Relaxed surfaces of AgGaTeSe (Cc)

Miller indices refer to the conventional cell with roughly a = 8.8 Å, b = 8.8 Å, c = 7.2 Å, beta = 127.2°. A slab's termination, or an adsorbate's site, needn't be the most stable one. Unless it was free, the lattice is the bulk crystal's, which may come from another functional.

A (010) slab (6 Ag, 6 Ga, 6 Se and 6 Te atoms), relaxed in r2SCAN:
24
Lattice="7.1562 0 0 2.0041 7.0716 0 0 0 25.5244" pbc="T T F"
Te 4.495 6.027 6.677
Se 6.941 2.812 7.498
Ag 0.447 0.231 7.92
Ga 4.817 3.871 7.928
Ag 5.181 6.892 9.209
Se 3.308 2.632 9.313
Ga 1.02 3.504 9.453
Te 7.898 6.112 9.693
Ag 4.469 3.652 11.495
Te 7.037 2.591 11.651
Se 4.267 6.313 11.697
Ga 9.088 7.033 11.842
Ga 5.51 7.033 13.682
Se 7.845 6.313 13.828
Te 3.458 2.591 13.873
Ag 8.047 3.652 14.029
Te 4.32 6.112 15.832
Ga 4.598 3.504 16.071
Se 6.886 2.632 16.211
Ag 8.759 6.892 16.316
Ag 4.025 0.231 17.605
Ga 1.238 3.871 17.596
Se 3.363 2.812 18.027
Te 8.073 6.027 18.847

A (010) slab (6 Ag, 6 Ga, 6 Se and 6 Te atoms), relaxed in r2SCAN:
24
Lattice="7.1562 0 0 2.0041 7.0716 0 0 0 25.6164" pbc="T T F"
Se 7.865 6.209 6.836
Te 3.59 2.624 7.347
Ga 4.073 0.116 7.893
Ag 1.155 3.938 7.98
Ag 8.786 7.006 9.138
Te 4.336 6.154 9.491
Ga 4.56 3.521 9.596
Se 6.851 2.649 9.739
Se 3.305 2.743 11.562
Ga 8.125 3.447 11.672
Te 8.026 6.084 11.728
Ag 3.452 0.091 11.848
Ag 4.454 3.627 13.769
Te 7.024 2.549 13.888
Ga 9.127 6.983 13.944
Se 4.307 6.279 14.054
Se 7.853 6.185 15.878
Ga 5.562 7.056 16.02
Te 3.334 2.619 16.125
Ag 7.784 3.47 16.478
Ag 0.153 0.402 17.636
Ga 5.075 3.652 17.723
Te 4.593 6.16 18.27
Se 6.863 2.673 18.781

A (11-1) slab (6 Ag, 6 Ga, 6 Se and 6 Te atoms), relaxed in r2SCAN with the first 10 atoms held:
24
Lattice="6.1883 0 0 2.9789 6.5067 0 0 0 30.0716" pbc="T T F"
Te 2.283 4.516 11.87
Ag 6.791 2.458 12.701
Te 2.47 0.495 13.359
Ag 3.768 4.944 14.191
Se 5.385 2.958 14.904
Ga 3.96 1.054 15.444
Se 8.229 5.592 16.107
Ga 6.877 3.653 16.712
Te 2.286 1.681 17.371
Ag 3.584 6.13 18.202
Te 2.916 3.215 7.531
Ag 7.027 4.649 8.21
Ag 1.076 1.825 9.004
Se 5.258 5.887 9.461
Ga 3.86 3.857 9.852
Se 5.225 1.939 10.616
Ga 6.871 6.477 11.211
Te 5.457 4.163 18.859
Ag 3.623 2.25 19.762
Se 5.282 0.191 20.313
Ga 6.919 4.694 20.977
Ga 1.061 0.682 21.547
Se 2.055 2.822 21.799
Te 5.253 5.38 22.846

A (20-1) slab (6 Ag, 6 Ga, 6 Se and 6 Te atoms), relaxed in r2SCAN with the first 8 atoms held:
24
Lattice="7.2552 0 0 -1.974 6.9815 0 0 0 25.5626" pbc="T T F"
Te -1.478 5.348 11.573
Ga 0.998 6.212 11.609
Se 3.009 1.669 11.792
Ag 5.504 2.582 11.803
Ga 1.931 2.549 13.795
Te 2.089 5.166 13.759
Se -0.405 1.85 13.978
Ag 4.676 6.182 13.99
Te 3.025 1.981 6.724
Se 5.472 5.275 7.465
Ga 5.012 2.955 7.89
Ag 0.561 6.59 7.956
Ag 2.292 2.57 9.32
Te 6.737 1.801 9.427
Ga 4.448 6.178 9.445
Se 2.158 5.35 9.648
Te 3.285 1.716 15.871
Ga 5.721 2.709 15.979
Se -1.361 5.164 16.149
Ag 1.331 5.878 16.39
Ga 4.277 6.176 17.592
Ag 1.778 3.093 17.674
Te 6.671 1.71 18.206
Se 2.436 5.349 18.699

A (110) slab (6 Ag, 6 Ga, 6 Se and 6 Te atoms), relaxed in r2SCAN with the first 10 atoms held:
24
Lattice="6.1883 0 0 2.9821 6.614 0 0 0 29.7028" pbc="T T F"
Te 2.286 0.842 11.679
Ag 3.772 3.01 12.612
Se 8.232 4.963 13.137
Ag 0.606 0.391 13.852
Se 5.388 2.5 14.659
Ga 6.88 4.39 15.085
Te 5.455 6.462 15.851
Ga 3.963 1.892 16.543
Te 2.289 3.843 17.091
Ag 3.775 6.011 18.023
Se 1.686 1.976 7.482
Ag 3.679 0.665 8.125
Ag 3.314 3.554 8.728
Se 8.478 6.034 9.284
Ga 0.776 1.403 9.595
Te 5.464 3.447 10.416
Ga 6.941 5.511 11.126
Se 5.228 1.341 18.549
Ag 6.959 3.189 19.329
Se 5.533 5.42 19.93
Ga 3.887 0.825 20.532
Ga 3.577 5.03 21.182
Te 2.409 2.761 21.506
Te 5.573 0.261 22.422
